Relaxed point defects in GaNi2Pt (I-4m2)

Each is one defect in a periodic cell, named by the atoms that it adds and removes. Nearby atoms may have rearranged, and its site needn't be the most stable one. Unless it was free, the lattice is the bulk crystal's, which may come from another functional.

One Ga vacancy (Ga15Ni32Pt16, net moment 17.8 μB), relaxed in r2SCAN:
63
Lattice="0 -7.5006 -7.1202 -7.5006 0 -7.1202 0 7.5006 -7.1202" pbc="T T T"
Ni -5.651 0 -19.577
Ga -5.619 -1.883 -17.784
Ga -5.619 1.883 -17.784
Pt -5.616 0 -16.013
Ga -3.72 0 -14.254
Ni -5.622 -1.878 -14.24
Ni -5.622 1.878 -14.24
Ni -5.623 -3.76 -12.472
Pt -3.732 -1.873 -12.476
Pt 0 -1.815 -12.464
Ni -5.624 0 -12.476
Ni -1.849 0 -12.457
Pt 0 1.815 -12.464
Pt -3.732 1.873 -12.476
Ni -5.623 3.76 -12.472
Ni -3.75 -3.75 -10.68
Ni 0 -3.721 -10.693
Ga -5.618 -1.882 -10.697
Ga -1.882 -1.883 -10.664
Ni -3.779 0 -10.668
Ni 0 0 -10.662
Ga -5.618 1.882 -10.697
Ga -1.882 1.883 -10.664
Ni 0 3.721 -10.693
Ni -3.75 3.75 -10.68
Ni -3.74 -5.623 -8.889
Pt -1.873 -3.768 -8.884
Pt -5.628 -3.732 -8.884
Ni -3.76 -1.877 -8.889
Ni 0 -1.877 -8.884
Pt -5.686 0 -8.897
Pt -1.884 0 -8.893
Ni -3.76 1.877 -8.889
Ni 0 1.877 -8.884
Pt -5.628 3.732 -8.884
Pt -1.873 3.768 -8.884
Ni -3.74 5.623 -8.889
Ni -1.806 -5.694 -7.12
Ga -3.75 -3.75 -7.12
Ga 0 -3.781 -7.107
Ni -1.878 -1.878 -7.12
Ni -5.694 -1.806 -7.12
Ga -3.781 0 -7.133
Ga 0 0 -7.12
Ni -5.694 1.806 -7.12
Ni -1.878 1.878 -7.12
Ga -3.75 3.75 -7.12
Ga 0 3.781 -7.107
Ni -1.806 5.694 -7.12
Ni -1.877 -3.76 -5.352
Pt -3.768 -1.873 -5.356
Ni -1.877 0 -5.356
Pt -3.768 1.873 -5.356
Ni -1.877 3.76 -5.352
Pt 0 -1.884 -5.348
Pt 0 1.884 -5.348
Ga -1.883 -1.882 -3.577
Ni 0 0 -3.578
Ga -1.883 1.882 -3.577
Ni -3.721 0 -3.548
Ni 0 -1.849 -1.784
Pt -1.815 0 -1.777
Ni 0 1.849 -1.784
